Relaxed structures: I4/mcm Ta5Si3(110) on I-42d CuInTe2(110)

3 cells of Ta5Si3(110) on 2 of CuInTe2(110), with [1-1-1] along [1-11]; the film is strained by +2.0% and −0.3% in the plane and −0.3% along its normal. The learned potential PET-MAD placed the film on the substrate, for up to three pairs of terminations. DFT then relaxed up to 6 Å on each side of the interface, with the rest of the substrate held and the rest of the film rigid, and the same atoms of each slab alone.

The interface (22 Cu, 22 In, 36 Si, 60 Ta and 44 Te atoms), relaxed in r2SCAN+rVV10:
184
Lattice="7.5997 0 0 2.5454 14.3344 0 0 0 50.4" pbc="T T F"
Te 2.293 6.181 6.932
Te 7.366 13.348 6.932
Te 7.584 2.795 7.042
Te 5.057 9.963 7.042
In 7.072 0.182 7.866
Cu 2.158 3.858 7.852
In 4.545 7.349 7.866
Cu 7.23 11.025 7.852
Cu 1.48 7.069 9.196
Cu 6.552 14.236 9.196
Te 3.759 2.514 9.26
Te 8.832 9.681 9.26
In 6.33 3.646 9.391
In 3.803 10.814 9.391
Te 6.535 6.421 9.561
Te 4.008 13.589 9.561
Te 2.629 6.36 11.411
Te 7.701 13.527 11.411
Cu 5.075 7.165 11.547
Cu 2.548 14.332 11.547
In 2.54 3.551 11.566
In 7.613 10.718 11.566
Te 7.515 2.565 11.715
Te 4.988 9.732 11.715
Te 6.252 6.149 13.609
Te 3.724 13.316 13.609
In 3.8 0 13.759
Cu 6.336 3.584 13.759
In 1.273 7.167 13.759
Cu 3.809 10.751 13.759
Te 3.889 2.81 13.91
Te 8.961 9.977 13.91
Te 7.689 2.81 15.804
Te 5.162 9.977 15.804
In 0 0 15.955
Cu 2.536 3.584 15.955
In 5.072 7.167 15.955
Cu 7.609 10.751 15.955
Te 2.452 6.149 16.105
Te 7.524 13.316 16.105
Te 3.715 2.565 18
Te 8.788 9.732 18
Cu 3.8 0 18.15
In 6.336 3.584 18.15
Cu 1.273 7.167 18.15
In 3.809 10.751 18.15
Te 6.425 6.394 18.3
Te 3.898 13.561 18.3
Te 2.625 6.394 20.195
Te 7.698 13.561 20.195
Cu 0 0 20.345
In 2.536 3.584 20.345
Cu 5.072 7.167 20.345
In 7.609 10.751 20.345
Te 7.515 2.565 20.495
Te 4.988 9.732 20.495
Te 6.252 6.149 22.39
Te 3.724 13.316 22.39
In 3.8 0 22.54
Cu 6.336 3.584 22.54
In 1.273 7.167 22.54
Cu 3.809 10.751 22.54
Te 3.889 2.81 22.69
Te 8.961 9.977 22.69
Te 7.718 2.473 24.401
Cu 2.28 3.782 24.479
Cu 7.382 10.804 24.548
In 5.004 7.403 24.605
Te 7.819 13.325 24.676
Te 4.958 10.143 24.824
Te 2.388 6.292 24.941
In 3.494 13.98 25.271
Cu 3.532 0.136 26.084
Te 3.444 2.642 26.527
In 6.191 3.424 26.459
Cu 8.455 7.456 26.663
Te 6.231 6.17 26.831
Te 8.569 10.019 26.796
Te 7.553 14.105 28.319
In 2.845 10.19 29.058
In 7.431 11.289 29.145
In 3.488 2.243 29.305
Te 7.418 3.204 29.326
Te 1.577 6.765 29.289
Te 5.604 8.34 29.348
Te 3.981 13.135 29.275
Cu 4.02 6.363 30.105
Cu 9.128 13.341 30.167
Ta 6.262 13.739 30.919
Ta 1.004 1.163 31.016
Ta 1.942 4.244 31.004
Ta 6.936 5.934 30.982
Ta 7.898 8.881 31.002
Ta 5.157 10.74 30.959
Si 6.064 0.537 31.821
Si 4.505 4.863 31.753
Si 2.759 9.762 31.796
Ta 3.848 2.194 32.093
Ta 6.637 3.19 32.077
Ta 2.215 6.941 32.133
Ta 4.989 7.932 32.128
Ta 8.125 11.662 32.053
Ta 3.289 12.728 32.101
Si 2.328 0.273 33.025
Si 1.455 2.686 33.035
Si 8.217 5.063 33.044
Si 7.388 7.434 33.047
Si 6.54 9.828 33.013
Si 5.724 12.223 33.009
Ta 7.516 0.765 34.019
Ta 3.051 4.566 34.005
Ta 5.802 5.578 34.007
Ta 8.953 9.339 34.017
Ta 4.129 10.352 34.004
Ta 7.293 14.102 33.999
Si 5.277 2.656 34.231
Si 3.588 7.456 34.249
Si 9.483 12.231 34.218
Ta 2.875 1.818 35.083
Ta 7.668 3.514 35.087
Ta 1.187 6.597 35.087
Ta 5.984 8.313 35.089
Ta 7.097 11.371 35.082
Ta 4.306 13.061 35.087
Si 0.739 1.073 36.529
Ta 5.691 1.472 36.529
Ta 4.851 3.867 36.528
Si 2.204 4.262 36.529
Si 6.654 5.851 36.529
Ta 4.006 6.25 36.529
Ta 3.166 8.646 36.528
Si 8.119 9.04 36.529
Si 4.969 10.629 36.529
Ta 2.321 11.028 36.529
Ta 9.081 13.424 36.528
Si 6.434 13.818 36.529
Ta 2.877 1.824 37.961
Ta 7.665 3.511 37.962
Ta 1.192 6.602 37.961
Ta 5.98 8.29 37.962
Ta 7.107 11.38 37.961
Ta 4.295 13.068 37.962
Si 5.27 2.67 38.847
Si 3.585 7.448 38.847
Si 9.5 12.226 38.847
Ta 7.515 0.775 39.017
Ta 3.03 4.564 39.016
Ta 5.83 5.553 39.017
Ta 8.945 9.343 39.016
Ta 4.146 10.331 39.017
Ta 7.26 14.121 39.016
Si 2.314 0.28 40.067
Si 1.472 2.67 40.067
Si 8.229 5.058 40.067
Si 7.387 7.448 40.067
Si 6.544 9.836 40.067
Si 5.702 12.226 40.067
Ta 3.895 2.181 40.959
Ta 6.649 3.156 40.957
Ta 2.21 6.959 40.959
Ta 4.964 7.934 40.957
Ta 8.125 11.737 40.959
Ta 3.279 12.712 40.957
Si 6.115 0.275 41.157
Si 4.431 5.053 41.157
Si 2.746 9.832 41.157
Ta 0.895 1.122 42.191
Ta 2.049 4.215 42.194
Ta 6.81 5.9 42.191
Ta 7.964 8.993 42.194
Ta 5.125 10.678 42.191
Ta 6.279 13.771 42.194
Ta 5.689 1.484 43.36
Ta 4.848 3.863 43.379
Ta 4.004 6.262 43.36
Ta 3.163 8.642 43.379
Ta 2.319 11.041 43.36
Ta 9.078 13.42 43.379
Si 3.092 1.901 43.492
Si 7.449 3.443 43.494
Si 1.407 6.679 43.492
Si 5.764 8.222 43.494
Si 7.322 11.457 43.492
Si 4.079 13 43.494

The strained slab of I4/mcm Ta5Si3(110) alone (36 Si and 60 Ta atoms), relaxed in r2SCAN+rVV10:
96
Lattice="7.5997 0 0 2.5454 14.3344 0 0 0 25.6" pbc="T T F"
Ta 1.113 1.218 6.592
Ta 1.835 4.161 6.592
Ta 7.028 5.996 6.592
Ta 7.75 8.939 6.592
Ta 5.343 10.774 6.592
Ta 6.066 13.717 6.592
Si 6.116 0.301 7.153
Si 4.431 5.079 7.153
Si 2.747 9.857 7.153
Ta 3.834 2.172 7.574
Ta 6.712 3.207 7.574
Ta 2.15 6.95 7.574
Ta 5.027 7.985 7.574
Ta 8.065 11.728 7.574
Ta 3.343 12.763 7.574
Si 2.317 0.3 8.624
Si 1.474 2.688 8.621
Si 8.232 5.078 8.624
Si 7.389 7.466 8.621
Si 6.547 9.856 8.624
Si 5.704 12.245 8.621
Ta 7.485 0.796 9.482
Ta 3.063 4.579 9.483
Ta 5.8 5.574 9.482
Ta 8.978 9.357 9.483
Ta 4.115 10.352 9.482
Ta 7.293 14.136 9.483
Si 5.274 2.688 9.707
Si 3.589 7.466 9.707
Si 9.504 12.244 9.707
Ta 2.885 1.841 10.628
Ta 7.663 3.536 10.628
Ta 1.201 6.619 10.628
Ta 5.978 8.314 10.628
Ta 7.116 11.397 10.628
Ta 4.293 13.092 10.628
Si 0.742 1.093 12.038
Ta 5.694 1.492 12.038
Ta 4.853 3.887 12.037
Si 2.207 4.282 12.038
Si 6.657 5.871 12.038
Ta 4.009 6.27 12.038
Ta 3.169 8.665 12.037
Si 8.122 9.06 12.038
Si 4.972 10.649 12.038
Ta 2.324 11.048 12.038
Ta 9.084 13.444 12.037
Si 6.437 13.838 12.038
Ta 2.879 1.844 13.47
Ta 7.668 3.531 13.471
Ta 1.195 6.622 13.47
Ta 5.983 8.309 13.471
Ta 7.11 11.4 13.47
Ta 4.298 13.088 13.471
Si 5.273 2.69 14.357
Si 3.588 7.468 14.357
Si 9.503 12.246 14.357
Ta 7.518 0.794 14.527
Ta 3.033 4.584 14.525
Ta 5.833 5.573 14.527
Ta 8.948 9.363 14.525
Ta 4.148 10.351 14.527
Ta 7.263 14.141 14.525
Si 2.317 0.3 15.576
Si 1.475 2.689 15.576
Si 8.232 5.078 15.576
Si 7.39 7.468 15.576
Si 6.547 9.856 15.576
Si 5.705 12.246 15.576
Ta 3.898 2.201 16.468
Ta 6.652 3.176 16.466
Ta 2.213 6.979 16.468
Ta 4.967 7.954 16.466
Ta 8.128 11.757 16.468
Ta 3.282 12.732 16.466
Si 6.118 0.295 16.666
Si 4.433 5.073 16.666
Si 2.749 9.852 16.666
Ta 0.898 1.142 17.7
Ta 2.052 4.235 17.703
Ta 6.813 5.92 17.7
Ta 7.967 9.013 17.703
Ta 5.128 10.698 17.7
Ta 6.282 13.791 17.703
Ta 5.691 1.504 18.869
Ta 4.851 3.883 18.888
Ta 4.007 6.282 18.869
Ta 3.166 8.661 18.888
Ta 2.322 11.06 18.869
Ta 9.081 13.44 18.888
Si 3.095 1.921 19.002
Si 7.452 3.463 19.003
Si 1.41 6.699 19.002
Si 5.767 8.242 19.003
Si 7.325 11.477 19.002
Si 4.082 13.02 19.003

The interface (22 Cu, 22 In, 36 Si, 60 Ta and 44 Te atoms), relaxed in r2SCAN+rVV10:
184
Lattice="7.5997 0 0 2.5454 14.3344 0 0 0 50.4" pbc="T T F"
Te 2.293 6.181 6.815
Te 7.366 13.348 6.815
Te 7.584 2.795 6.926
Te 5.057 9.963 6.926
In 7.072 0.182 7.749
Cu 2.158 3.858 7.735
In 4.545 7.349 7.749
Cu 7.23 11.025 7.735
Te 3.759 2.514 9.143
Cu 1.48 7.069 9.079
Te 8.832 9.681 9.143
Cu 6.552 14.236 9.079
In 6.33 3.646 9.274
In 3.803 10.814 9.274
Te 6.535 6.421 9.444
Te 4.008 13.589 9.444
Te 2.629 6.36 11.295
Te 7.701 13.527 11.295
In 2.54 3.551 11.449
Cu 5.075 7.165 11.431
In 7.613 10.718 11.449
Cu 2.548 14.332 11.431
Te 7.515 2.565 11.598
Te 4.988 9.732 11.598
Te 6.252 6.149 13.492
Te 3.724 13.316 13.492
In 3.8 0 13.643
Cu 6.336 3.584 13.643
In 1.273 7.167 13.643
Cu 3.809 10.751 13.643
Te 3.889 2.81 13.793
Te 8.961 9.977 13.793
Te 7.689 2.81 15.688
Te 5.162 9.977 15.688
In 0 0 15.838
Cu 2.536 3.584 15.838
In 5.072 7.167 15.838
Cu 7.609 10.751 15.838
Te 2.452 6.149 15.988
Te 7.524 13.316 15.988
Te 3.715 2.565 17.883
Te 8.788 9.732 17.883
Cu 3.8 0 18.033
In 6.336 3.584 18.033
Cu 1.273 7.167 18.033
In 3.809 10.751 18.033
Te 6.425 6.394 18.183
Te 3.898 13.561 18.183
Te 2.625 6.394 20.078
Te 7.698 13.561 20.078
Cu 0 0 20.228
In 2.536 3.584 20.228
Cu 5.072 7.167 20.228
In 7.609 10.751 20.228
Te 7.515 2.565 20.378
Te 4.988 9.732 20.378
Te 6.252 6.149 22.273
Te 3.724 13.316 22.273
In 3.8 0 22.423
Cu 6.336 3.584 22.423
In 1.273 7.167 22.423
Cu 3.809 10.751 22.423
Te 3.889 2.81 22.574
Te 8.961 9.977 22.574
Te 7.804 2.489 24.262
Te 5.275 10.061 24.395
Cu 2.488 3.567 24.578
In 5.008 7.301 24.574
Cu 7.705 10.822 24.67
Te 2.449 6.122 24.79
In 2.603 13.959 24.841
Te 7.367 13.355 24.896
In 6.273 3.84 26.105
In 3.656 11.606 26.16
Te 3.799 2.64 26.606
Te 9.062 9.854 26.657
Cu 1.365 7.286 26.791
Te 6.451 6.542 26.909
Cu 3.926 0.127 27.059
Te 4.185 13.735 28.221
Te 7.935 3.298 28.343
Te 5.525 9.592 28.513
Te 2.722 6.502 29.121
Cu 7.254 1.015 29.186
Cu 5.348 5.806 29.153
Te 7.917 13.547 29.188
In 3.877 3.405 29.295
In 9.146 10.703 29.317
Ta 6.424 3.483 30.73
Ta 1.401 4.452 30.739
Ta 4.447 8.254 30.719
Ta 2.942 13.068 30.72
Ta 5.577 14.051 30.738
Si 6.821 6.406 30.849
Ta 7.132 9.198 30.793
Si 5.034 11.197 30.852
Si 0.952 1.576 30.986
Ta 4.347 5.489 31.62
Ta 1.599 7.315 31.622
Ta 6.009 0.8 31.652
Ta 7.484 11.945 31.659
Ta 3.28 2.377 31.838
Ta 2.694 10.254 31.83
Si 5.411 3.214 33.149
Si 9.585 12.746 33.122
Ta 1.274 0.371 33.24
Ta 8.047 2.795 33.209
Si 2.265 4.788 33.156
Ta 7.218 5.185 33.16
Ta 6.315 7.558 33.172
Si 3.683 7.925 33.156
Si 8.115 9.559 33.171
Ta 5.466 9.937 33.153
Ta 4.648 12.34 33.216
Si 6.483 14.287 33.152
Ta 6.059 0.746 34.574
Ta 3.251 2.435 34.605
Ta 4.378 5.511 34.57
Ta 1.549 7.233 34.569
Ta 2.687 10.303 34.605
Ta 7.476 12.002 34.571
Si 0.845 1.605 35.514
Si 6.77 6.361 35.485
Si 5.096 11.117 35.495
Ta 2.844 13.037 35.647
Ta 6.225 3.488 35.656
Ta 1.401 4.492 35.652
Ta 4.539 8.241 35.658
Ta 7.309 9.253 35.658
Ta 5.639 14.029 35.664
Si 4.653 1.591 36.659
Si 3.81 3.98 36.658
Si 2.968 6.37 36.659
Si 2.125 8.758 36.658
Si 8.883 11.148 36.659
Si 8.04 13.536 36.658
Ta 7.065 1.098 37.664
Ta 2.239 2.08 37.663
Ta 5.38 5.876 37.664
Ta 8.154 6.859 37.663
Ta 3.695 10.654 37.664
Ta 6.469 11.637 37.663
Si 7.611 3.976 37.841
Si 5.926 8.755 37.841
Si 4.241 13.533 37.841
Ta 4.087 0.046 38.72
Ta 5.217 3.132 38.721
Ta 2.403 4.824 38.72
Ta 3.532 7.91 38.721
Ta 8.318 9.602 38.72
Ta 9.447 12.688 38.721
Ta 1.275 0.393 40.161
Si 6.224 0.799 40.152
Si 3.081 2.376 40.152
Ta 8.03 2.784 40.16
Ta 7.19 5.171 40.161
Si 4.539 5.577 40.152
Si 1.396 7.154 40.152
Ta 6.345 7.562 40.16
Ta 5.505 9.949 40.161
Si 2.854 10.355 40.152
Si 7.311 11.932 40.152
Ta 4.661 12.34 40.16
Ta 4.068 0.037 41.547
Ta 5.238 3.137 41.549
Ta 2.383 4.815 41.547
Ta 3.553 7.915 41.549
Ta 8.298 9.593 41.547
Ta 9.468 12.693 41.549
Ta 7.069 1.097 42.602
Ta 2.238 2.079 42.601
Si 7.613 3.977 42.576
Ta 5.384 5.875 42.602
Ta 8.153 6.857 42.601
Si 5.928 8.755 42.576
Ta 3.699 10.654 42.602
Ta 6.468 11.635 42.601
Si 4.243 13.534 42.576
Si 4.653 1.589 43.614
Si 3.811 3.98 43.61
Si 2.969 6.367 43.614
Si 2.126 8.759 43.61
Si 8.883 11.145 43.614
Si 8.041 13.537 43.61

The strained slab of I4/mcm Ta5Si3(110) alone (36 Si and 60 Ta atoms), relaxed in r2SCAN+rVV10:
96
Lattice="7.5997 0 0 2.5454 14.3344 0 0 0 25.92" pbc="T T F"
Si 0.86 1.591 6.538
Si 6.775 6.369 6.538
Si 5.09 11.147 6.538
Ta 6.279 3.513 6.589
Ta 1.358 4.447 6.588
Ta 4.595 8.291 6.589
Ta 7.273 9.225 6.588
Ta 2.91 13.069 6.589
Ta 5.588 14.003 6.588
Ta 6.04 0.77 7.533
Ta 3.28 2.41 7.533
Ta 4.355 5.548 7.533
Ta 1.595 7.188 7.533
Ta 2.671 10.326 7.533
Ta 7.51 11.967 7.533
Si 5.396 3.203 8.948
Si 2.238 4.756 8.947
Si 3.711 7.982 8.948
Si 8.153 9.534 8.947
Si 9.626 12.76 8.948
Si 6.468 14.312 8.947
Ta 1.288 0.399 8.95
Ta 8.031 2.783 8.951
Ta 7.203 5.177 8.95
Ta 6.346 7.561 8.951
Ta 5.518 9.955 8.95
Ta 4.661 12.339 8.951
Ta 6.068 0.752 10.358
Ta 3.251 2.43 10.358
Ta 4.383 5.53 10.358
Ta 1.566 7.208 10.358
Ta 2.699 10.308 10.358
Ta 7.481 11.986 10.358
Si 0.859 1.591 11.265
Si 6.774 6.369 11.265
Si 5.09 11.147 11.265
Ta 6.228 3.481 11.44
Ta 1.408 4.479 11.44
Ta 4.544 8.259 11.44
Ta 7.322 9.258 11.44
Ta 2.859 13.037 11.44
Ta 5.638 14.036 11.44
Si 4.661 1.592 12.437
Si 3.818 3.981 12.435
Si 2.976 6.37 12.437
Si 2.133 8.759 12.435
Si 8.891 11.148 12.437
Si 8.048 13.537 12.435
Ta 7.073 1.098 13.441
Ta 2.247 2.081 13.44
Ta 5.388 5.876 13.441
Ta 8.162 6.859 13.44
Ta 3.703 10.654 13.441
Ta 6.477 11.637 13.44
Si 7.619 3.977 13.618
Si 5.934 8.755 13.618
Si 4.249 13.533 13.618
Ta 4.095 0.046 14.497
Ta 5.225 3.133 14.499
Ta 2.41 4.824 14.497
Ta 3.54 7.911 14.499
Ta 8.325 9.602 14.497
Ta 9.455 12.689 14.499
Ta 1.282 0.393 15.938
Si 6.231 0.8 15.93
Si 3.089 2.377 15.929
Ta 8.038 2.784 15.937
Ta 7.197 5.172 15.938
Si 4.547 5.578 15.93
Si 1.404 7.155 15.929
Ta 6.353 7.562 15.937
Ta 5.513 9.95 15.938
Si 2.862 10.356 15.93
Si 7.319 11.933 15.929
Ta 4.668 12.34 15.937
Ta 4.076 0.037 17.325
Ta 5.245 3.138 17.326
Ta 2.391 4.815 17.325
Ta 3.561 7.916 17.326
Ta 8.306 9.594 17.325
Ta 9.476 12.694 17.326
Ta 7.077 1.098 18.379
Ta 2.246 2.079 18.378
Si 7.62 3.978 18.353
Ta 5.392 5.876 18.379
Ta 8.161 6.858 18.378
Si 5.936 8.756 18.353
Ta 3.707 10.654 18.379
Ta 6.476 11.636 18.378
Si 4.251 13.534 18.353
Si 4.661 1.59 19.391
Si 3.819 3.981 19.387
Si 2.976 6.368 19.391
Si 2.134 8.759 19.387
Si 8.891 11.146 19.391
Si 8.049 13.537 19.387

The interface (22 Cu, 22 In, 36 Si, 60 Ta and 44 Te atoms), relaxed in r2SCAN+rVV10:
184
Lattice="7.5997 0 0 2.5454 14.3344 0 0 0 50.4" pbc="T T F"
Te 2.293 6.181 6.84
Te 7.366 13.348 6.84
Te 7.584 2.795 6.951
Te 5.057 9.963 6.951
In 7.072 0.182 7.774
Cu 2.158 3.858 7.76
In 4.545 7.349 7.774
Cu 7.23 11.025 7.76
Cu 1.48 7.069 9.104
Cu 6.552 14.236 9.104
Te 3.759 2.514 9.169
Te 8.832 9.681 9.169
In 6.33 3.646 9.299
In 3.803 10.814 9.299
Te 6.535 6.421 9.469
Te 4.008 13.589 9.469
Te 2.629 6.36 11.32
Te 7.701 13.527 11.32
In 2.54 3.551 11.474
Cu 5.075 7.165 11.456
In 7.613 10.718 11.474
Cu 2.548 14.332 11.456
Te 7.515 2.565 11.623
Te 4.988 9.732 11.623
Te 6.252 6.149 13.518
Te 3.724 13.316 13.518
In 3.8 0 13.668
Cu 6.336 3.584 13.668
In 1.273 7.167 13.668
Cu 3.809 10.751 13.668
Te 3.889 2.81 13.818
Te 8.961 9.977 13.818
Te 7.689 2.81 15.713
Te 5.162 9.977 15.713
In 0 0 15.863
Cu 2.536 3.584 15.863
In 5.072 7.167 15.863
Cu 7.609 10.751 15.863
Te 2.452 6.149 16.013
Te 7.524 13.316 16.013
Te 3.715 2.565 17.908
Te 8.788 9.732 17.908
Cu 3.8 0 18.058
In 6.336 3.584 18.058
Cu 1.273 7.167 18.058
In 3.809 10.751 18.058
Te 6.425 6.394 18.209
Te 3.898 13.561 18.209
Te 2.625 6.394 20.103
Te 7.698 13.561 20.103
Cu 0 0 20.253
In 2.536 3.584 20.253
Cu 5.072 7.167 20.253
In 7.609 10.751 20.253
Te 7.515 2.565 20.404
Te 4.988 9.732 20.404
Te 6.252 6.149 22.298
Te 3.724 13.316 22.298
In 3.8 0 22.449
Cu 6.336 3.584 22.449
In 1.273 7.167 22.449
Cu 3.809 10.751 22.449
Te 3.889 2.81 22.599
Te 8.961 9.977 22.599
Te 5.339 10.033 24.327
Te 7.772 2.74 24.364
In 4.931 7.292 24.481
Cu 2.589 3.558 24.677
Cu 7.763 10.86 24.691
In 10.102 14.288 24.666
Te 2.423 6.124 24.818
Te 7.433 13.391 24.929
In 6.318 3.629 26.573
Te 6.379 6.391 26.692
Te 8.991 9.799 26.711
In 4.037 10.694 26.679
Te 3.744 2.596 26.756
Cu 8.794 7.282 26.753
Cu 3.628 0.029 27.036
Te 3.717 13.462 27.082
Te 8.007 2.509 28.505
Te 5.897 9.828 28.581
Cu 9.728 13.067 29.126
Cu 6.741 6.746 29.173
In 3.07 3.801 29.3
Te 1.843 6.631 29.262
Te 7.05 13.342 29.432
In 9.414 10.324 29.594
Si 6.84 2.705 30.738
Si 6.004 5.047 30.702
Si 4.396 9.786 30.654
Si 3.637 12.245 30.735
Si 0.282 0.315 30.771
Si 5.211 7.431 30.774
Ta 5.988 11.718 31.642
Ta 4.482 3.198 31.746
Ta 7.666 6.926 31.676
Ta 2.82 7.964 31.653
Ta 8.806 12.748 31.662
Si 3.951 0.458 31.778
Ta 1.748 2.208 31.752
Si 8.152 9.837 31.848
Si 2.294 5.036 31.94
Ta 6.377 1.134 32.749
Ta 7.496 4.245 32.749
Ta 4.668 5.9 32.784
Ta 5.795 9.018 32.761
Ta 3.027 10.671 32.824
Ta 4.191 13.764 32.795
Ta 6.96 13.447 34.113
Ta 3.567 1.497 34.22
Si 0.903 1.883 34.18
Si 5.367 3.478 34.183
Ta 2.703 3.859 34.23
Ta 1.855 6.268 34.202
Si 6.818 6.669 34.166
Si 3.664 8.23 34.161
Ta 8.628 8.656 34.169
Ta 7.809 11.063 34.174
Si 5.173 11.448 34.155
Si 9.611 13.032 34.157
Ta 6.372 1.135 35.607
Ta 7.505 4.228 35.613
Ta 4.679 5.928 35.617
Ta 5.812 9.007 35.602
Ta 3.011 10.701 35.592
Ta 4.144 13.777 35.607
Si 3.982 0.292 36.494
Si 2.297 5.07 36.494
Si 8.212 9.848 36.494
Ta 1.754 2.188 36.671
Ta 4.527 3.173 36.671
Ta 7.669 6.966 36.671
Ta 2.843 7.951 36.671
Ta 5.984 11.744 36.671
Ta 8.758 12.729 36.671
Si 0.184 0.293 37.676
Si 6.941 2.681 37.675
Si 6.099 5.071 37.676
Si 5.256 7.459 37.675
Si 4.414 9.849 37.676
Si 3.571 12.237 37.675
Ta 5.37 0.782 38.68
Ta 0.911 4.577 38.681
Ta 3.685 5.56 38.68
Ta 6.826 9.355 38.681
Ta 2 10.338 38.68
Ta 5.141 14.133 38.681
Si 3.139 2.681 38.86
Si 1.455 7.459 38.86
Si 7.37 12.237 38.86
Ta 0.748 1.834 39.76
Ta 5.533 3.525 39.758
Ta 6.662 6.612 39.76
Ta 3.848 8.303 39.758
Ta 4.978 11.39 39.76
Ta 9.763 13.082 39.758
Si 6.2 1.075 41.159
Ta 3.56 1.483 41.185
Ta 2.718 3.874 41.183
Si 7.677 4.284 41.16
Si 4.515 5.853 41.159
Ta 1.875 6.261 41.185
Ta 8.633 8.652 41.183
Si 5.992 9.063 41.16
Si 2.83 10.631 41.159
Ta 7.79 11.04 41.185
Ta 6.948 13.43 41.183
Si 4.308 13.841 41.16
Ta 0.742 1.829 42.582
Ta 5.537 3.525 42.578
Ta 6.656 6.607 42.582
Ta 3.852 8.303 42.578
Ta 4.972 11.385 42.582
Ta 9.767 13.081 42.578
Ta 5.308 0.761 43.52
Ta 0.981 4.603 43.517
Ta 3.623 5.54 43.52
Ta 6.896 9.381 43.517
Ta 1.939 10.318 43.52
Ta 5.211 14.159 43.517
Si 3.141 2.68 43.588
Si 1.456 7.458 43.588
Si 7.371 12.236 43.588

The strained slab of I4/mcm Ta5Si3(110) alone (36 Si and 60 Ta atoms), relaxed in r2SCAN+rVV10:
96
Lattice="7.5997 0 0 2.5454 14.3344 0 0 0 25.92" pbc="T T F"
Si 0.181 0.274 6.5
Si 6.939 2.663 6.515
Si 6.096 5.052 6.5
Si 5.254 7.441 6.515
Si 4.411 9.83 6.5
Si 3.569 12.219 6.515
Si 3.981 0.273 7.582
Ta 1.739 2.16 7.551
Ta 4.538 3.166 7.551
Si 2.296 5.051 7.582
Ta 7.654 6.938 7.551
Ta 2.853 7.944 7.551
Si 8.211 9.83 7.582
Ta 5.97 11.716 7.551
Ta 8.768 12.722 7.551
Ta 6.351 1.102 8.557
Ta 7.526 4.223 8.557
Ta 4.666 5.88 8.557
Ta 5.841 9.001 8.556
Ta 2.982 10.658 8.557
Ta 4.156 13.78 8.557
Ta 3.554 1.474 9.992
Si 0.892 1.872 9.974
Si 5.385 3.454 9.974
Ta 2.723 3.851 9.992
Ta 1.87 6.253 9.992
Si 6.807 6.65 9.974
Si 3.7 8.232 9.974
Ta 8.638 8.629 9.992
Ta 7.785 11.031 9.992
Si 5.122 11.428 9.974
Si 9.615 13.01 9.974
Ta 6.953 13.408 9.992
Ta 6.373 1.116 11.426
Ta 7.503 4.209 11.425
Ta 4.689 5.894 11.426
Ta 5.818 8.987 11.425
Ta 3.004 10.672 11.426
Ta 4.133 13.765 11.425
Si 3.98 0.274 12.299
Si 2.295 5.052 12.299
Si 8.21 9.83 12.299
Ta 1.752 2.171 12.476
Ta 4.526 3.155 12.476
Ta 7.667 6.949 12.476
Ta 2.841 7.933 12.476
Ta 5.982 11.727 12.476
Ta 8.756 12.711 12.476
Si 0.182 0.275 13.482
Si 6.939 2.664 13.48
Si 6.097 5.053 13.482
Si 5.254 7.442 13.48
Si 4.412 9.831 13.482
Si 3.57 12.22 13.48
Ta 5.368 0.764 14.485
Ta 0.909 4.559 14.487
Ta 3.683 5.542 14.485
Ta 6.824 9.338 14.487
Ta 1.998 10.32 14.485
Ta 5.139 14.116 14.487
Si 3.138 2.664 14.665
Si 1.453 7.442 14.665
Si 7.368 12.22 14.665
Ta 0.746 1.817 15.565
Ta 5.531 3.508 15.564
Ta 6.661 6.595 15.565
Ta 3.846 8.286 15.564
Ta 4.976 11.373 15.565
Ta 9.761 13.064 15.564
Si 6.198 1.058 16.964
Ta 3.558 1.466 16.99
Ta 2.716 3.856 16.989
Si 7.676 4.267 16.965
Si 4.513 5.836 16.964
Ta 1.873 6.244 16.99
Ta 8.631 8.634 16.989
Si 5.991 9.045 16.965
Si 2.829 10.614 16.964
Ta 7.788 11.022 16.99
Ta 6.946 13.412 16.989
Si 4.306 13.823 16.965
Ta 0.74 1.812 18.387
Ta 5.535 3.508 18.384
Ta 6.655 6.59 18.387
Ta 3.85 8.286 18.384
Ta 4.97 11.368 18.387
Ta 9.765 13.064 18.384
Ta 5.306 0.744 19.325
Ta 0.979 4.585 19.323
Ta 3.622 5.522 19.325
Ta 6.894 9.363 19.323
Ta 1.937 10.3 19.325
Ta 5.209 14.141 19.323
Si 3.139 2.663 19.393
Si 1.454 7.441 19.393
Si 7.369 12.219 19.393
